Relaxed structures: Fm-3m Rb2Te(110) on Fd-3m Si(100)

3 cells of Rb2Te(110) on 10 of Si(100), with [001] along [01-3]; the film is strained by +1.2% and −4.6% in the plane and +1.8% along its normal. The learned potential PET-MAD placed the film on the substrate, for up to three pairs of terminations. DFT then relaxed up to 6 Å on each side of the interface, with the rest of the substrate held and the rest of the film rigid, and the same atoms of each slab alone.

The interface (20 H, 36 Rb, 170 Si and 18 Te atoms), relaxed in r2SCAN+rVV10:
244
Lattice="3.8403 7.6806 0 -15.3612 7.6806 0 0 0 53.76" pbc="T T F"
H -1.917 1.659 6.598
H -9.598 5.5 6.598
H -5.758 5.5 6.598
H -1.917 5.5 6.598
H 1.923 5.5 6.598
H -13.438 9.34 6.598
H -9.598 9.34 6.598
H -5.758 9.34 6.598
H -1.917 9.34 6.598
H -9.598 13.18 6.598
H -5.766 3.691 7.748
H -1.926 3.69 7.748
H -13.447 7.531 7.748
H -9.606 7.531 7.748
H -5.766 7.531 7.748
H -1.926 7.531 7.748
H 1.915 7.531 7.748
H -13.447 11.371 7.748
H -9.606 11.371 7.748
H -5.766 11.371 7.748
Si -1.92 2.223 7.972
Si -9.601 6.063 7.972
Si -5.761 6.063 7.972
Si -1.92 6.063 7.972
Si 1.92 6.063 7.972
Si -13.441 9.904 7.972
Si -9.601 9.904 7.972
Si -5.761 9.904 7.972
Si -1.92 9.904 7.972
Si -9.601 13.744 7.972
Si -0.001 1.895 9.263
Si -7.682 5.736 9.263
Si -3.842 5.736 9.263
Si -0.001 5.736 9.263
Si -11.522 9.576 9.263
Si -7.682 9.576 9.263
Si -3.842 9.576 9.263
Si -0.001 9.576 9.263
Si -11.522 13.416 9.263
Si -7.682 13.416 9.263
Si -3.84 3.818 10.62
Si 0 3.818 10.62
Si -11.521 7.658 10.62
Si -7.68 7.658 10.62
Si -3.84 7.658 10.62
Si 0 7.658 10.62
Si -11.521 11.498 10.62
Si -7.68 11.498 10.62
Si -3.84 11.498 10.62
Si -11.521 15.339 10.62
Si -5.761 3.842 11.976
Si -1.921 3.842 11.976
Si 1.92 3.842 11.976
Si -13.441 7.683 11.976
Si -9.601 7.683 11.976
Si -5.761 7.683 11.976
Si -1.921 7.683 11.976
Si 1.92 7.683 11.976
Si -9.601 11.523 11.976
Si -5.761 11.523 11.976
Si -1.92 1.92 13.33
Si -9.601 5.76 13.33
Si -5.76 5.76 13.33
Si -1.92 5.76 13.33
Si 1.92 5.76 13.33
Si -13.441 9.601 13.33
Si -9.601 9.601 13.33
Si -5.76 9.601 13.33
Si -1.92 9.601 13.33
Si -9.601 13.441 13.33
Si -3.84 1.92 14.688
Si 0 1.92 14.688
Si -11.521 5.76 14.688
Si -7.681 5.76 14.688
Si -3.84 5.76 14.688
Si 0 5.76 14.688
Si -11.521 9.601 14.688
Si -7.681 9.601 14.688
Si -3.84 9.601 14.688
Si -11.521 13.441 14.688
Si 0 0 16.046
Si -7.681 3.84 16.046
Si -3.84 3.84 16.046
Si 0 3.84 16.046
Si -11.521 7.681 16.046
Si -7.681 7.681 16.046
Si -3.84 7.681 16.046
Si 0 7.681 16.046
Si -11.521 11.521 16.046
Si -7.681 11.521 16.046
Si -5.76 3.84 17.404
Si -1.92 3.84 17.404
Si 1.92 3.84 17.404
Si -13.441 7.681 17.404
Si -9.601 7.681 17.404
Si -5.76 7.681 17.404
Si -1.92 7.681 17.404
Si 1.92 7.681 17.404
Si -9.601 11.521 17.404
Si -5.76 11.521 17.404
Si -1.92 1.92 18.761
Si -9.601 5.76 18.761
Si -5.76 5.76 18.761
Si -1.92 5.76 18.761
Si 1.92 5.76 18.761
Si -13.441 9.601 18.761
Si -9.601 9.601 18.761
Si -5.76 9.601 18.761
Si -1.92 9.601 18.761
Si -9.601 13.441 18.761
Si -3.84 1.92 20.119
Si 0 1.92 20.119
Si -11.521 5.76 20.119
Si -7.681 5.76 20.119
Si -3.84 5.76 20.119
Si 0 5.76 20.119
Si -11.521 9.601 20.119
Si -7.681 9.601 20.119
Si -3.84 9.601 20.119
Si -11.521 13.441 20.119
Si 0 0 21.477
Si -7.681 3.84 21.477
Si -3.84 3.84 21.477
Si 0 3.84 21.477
Si -11.521 7.681 21.477
Si -7.681 7.681 21.477
Si -3.84 7.681 21.477
Si 0 7.681 21.477
Si -11.521 11.521 21.477
Si -7.681 11.521 21.477
Si -5.76 3.84 22.835
Si -1.92 3.84 22.835
Si 1.92 3.84 22.835
Si -13.441 7.681 22.835
Si -9.601 7.681 22.835
Si -5.76 7.681 22.835
Si -1.92 7.681 22.835
Si 1.92 7.681 22.835
Si -9.601 11.521 22.835
Si -5.76 11.521 22.835
Si -1.92 1.92 24.192
Si -9.601 5.76 24.192
Si -5.76 5.76 24.192
Si -1.92 5.76 24.192
Si 1.92 5.76 24.192
Si -13.441 9.601 24.192
Si -9.601 9.601 24.192
Si -5.76 9.601 24.192
Si -1.92 9.601 24.192
Si -9.601 13.441 24.192
Si -3.836 5.847 25.537
Si -7.682 9.496 25.53
Si -11.528 9.654 25.519
Si -7.674 13.393 25.51
Si -0.015 1.924 25.593
Si -7.688 5.732 25.593
Si 0.011 5.683 25.568
Si 0.002 9.543 25.561
Si -3.84 9.665 25.561
Si -11.514 13.534 25.552
Si -3.852 3.875 26.788
Si -11.502 7.674 26.787
Si -7.633 11.42 26.811
Si -11.551 11.615 26.847
Si -0.023 7.572 26.946
Si -3.849 7.788 26.923
Si 0.011 0.049 27.029
Si -7.688 3.846 27.028
Si 0.021 3.795 27.024
Si -7.67 7.627 26.98
Si -9.59 11.547 28.107
Si -9.68 7.622 28.236
Si -5.651 3.882 28.261
Si -2.016 3.961 28.308
Si -5.744 7.676 28.323
Si -1.948 7.687 28.334
Si -13.333 7.906 28.318
Si -13.345 11.532 28.349
Si -5.856 11.467 28.341
Si 1.91 7.529 28.41
Si -8.607 13.542 28.84
Si -2.952 1.905 28.906
Si -10.151 9.651 29.352
Si -10.24 5.742 29.605
Si -5.228 5.763 29.608
Si -2.816 5.851 29.598
Si -1.328 9.619 29.561
Si 1.313 5.623 29.73
Si -5.77 9.563 29.773
Si -12.678 9.71 29.758
Te -8.083 9.545 31.125
Rb -0.339 3.1 31.371
Rb -7.5 4.005 31.403
Rb -11.11 8.005 32.042
Rb 0.733 8.022 32.033
Rb -9.324 12.734 31.97
Te -12.712 12.807 31.974
Te -2.168 6.042 32.077
Rb -5.435 7.333 32.473
Rb -1.629 8.804 34.813
Rb -13.681 10.374 34.784
Rb -6.681 11.367 34.844
Te -7.049 4.463 34.998
Te -1.836 1.835 35.064
Rb -3.468 4.874 35.086
Te -12.118 6.898 35.124
Rb -8.635 7.63 35.057
Rb -11.822 14.088 35.115
Rb -0.952 3.715 38.019
Rb -6.073 6.276 38.019
Te -2.529 6.966 38.022
Rb 1.018 7.654 38.019
Rb -11.193 8.836 38.019
Te -7.65 9.527 38.022
Rb -4.103 10.214 38.019
Te -12.77 12.087 38.022
Rb -9.223 12.774 38.019
Te -1.889 1.846 41.077
Te -7.01 4.406 41.077
Rb -3.463 5.093 41.074
Te -12.13 6.966 41.077
Rb -8.583 7.654 41.074
Rb -1.592 8.836 41.074
Rb -13.703 10.214 41.074
Rb -6.713 11.396 41.074
Rb -11.833 13.956 41.074
Rb -0.954 3.719 44.078
Rb -6.074 6.279 44.078
Rb 1.012 7.647 44.074
Rb -11.195 8.839 44.078
Rb -4.109 10.207 44.074
Rb -9.229 12.768 44.074
Te -2.538 6.965 44.21
Te -7.659 9.525 44.21
Te -12.779 12.085 44.21
Te -1.896 1.843 47.005
Te -7.017 4.403 47.005
Te -12.137 6.963 47.005
Rb -3.533 4.963 47.166
Rb -8.653 7.524 47.166
Rb -1.536 8.955 47.168
Rb -13.773 10.084 47.166
Rb -6.657 11.515 47.168
Rb -11.777 14.075 47.168

The strained slab of Fm-3m Rb2Te(110) alone (36 Rb and 18 Te atoms), relaxed in r2SCAN+rVV10:
54
Lattice="3.8403 7.6806 0 -15.3612 7.6806 0 0 0 28.8" pbc="T T F"
Rb -0.871 3.866 6.779
Rb -5.991 6.427 6.779
Rb 0.972 7.556 6.78
Rb -11.112 8.987 6.779
Rb -4.148 10.116 6.78
Rb -9.269 12.676 6.78
Te -2.512 6.994 6.944
Te -7.632 9.555 6.944
Te -12.752 12.115 6.944
Te -1.871 1.875 9.739
Te -6.991 4.436 9.739
Te -12.111 6.996 9.739
Rb -3.442 5.117 9.872
Rb -8.563 7.677 9.872
Rb -1.567 8.871 9.869
Rb -13.683 10.238 9.872
Rb -6.687 11.431 9.869
Rb -11.807 13.991 9.869
Rb -0.928 3.747 12.871
Rb -6.048 6.307 12.871
Te -2.505 6.998 12.874
Rb 1.042 7.685 12.871
Rb -11.169 8.867 12.871
Te -7.625 9.558 12.874
Rb -4.078 10.245 12.871
Te -12.745 12.118 12.874
Rb -9.198 12.805 12.871
Te -1.865 1.877 15.929
Te -6.985 4.438 15.929
Rb -3.438 5.125 15.927
Te -12.105 6.998 15.929
Rb -8.558 7.685 15.927
Rb -1.568 8.867 15.926
Rb -13.679 10.245 15.927
Rb -6.688 11.427 15.926
Rb -11.809 13.987 15.926
Rb -0.93 3.75 18.931
Rb -6.05 6.31 18.931
Rb 1.036 7.678 18.926
Rb -11.17 8.871 18.931
Rb -4.084 10.239 18.926
Rb -9.205 12.799 18.926
Te -2.514 6.996 19.062
Te -7.634 9.556 19.062
Te -12.754 12.117 19.062
Te -1.872 1.874 21.857
Te -6.992 4.434 21.857
Te -12.113 6.994 21.857
Rb -3.508 4.995 22.018
Rb -8.629 7.555 22.018
Rb -1.512 8.986 22.021
Rb -13.749 10.115 22.018
Rb -6.632 11.546 22.021
Rb -11.753 14.106 22.021
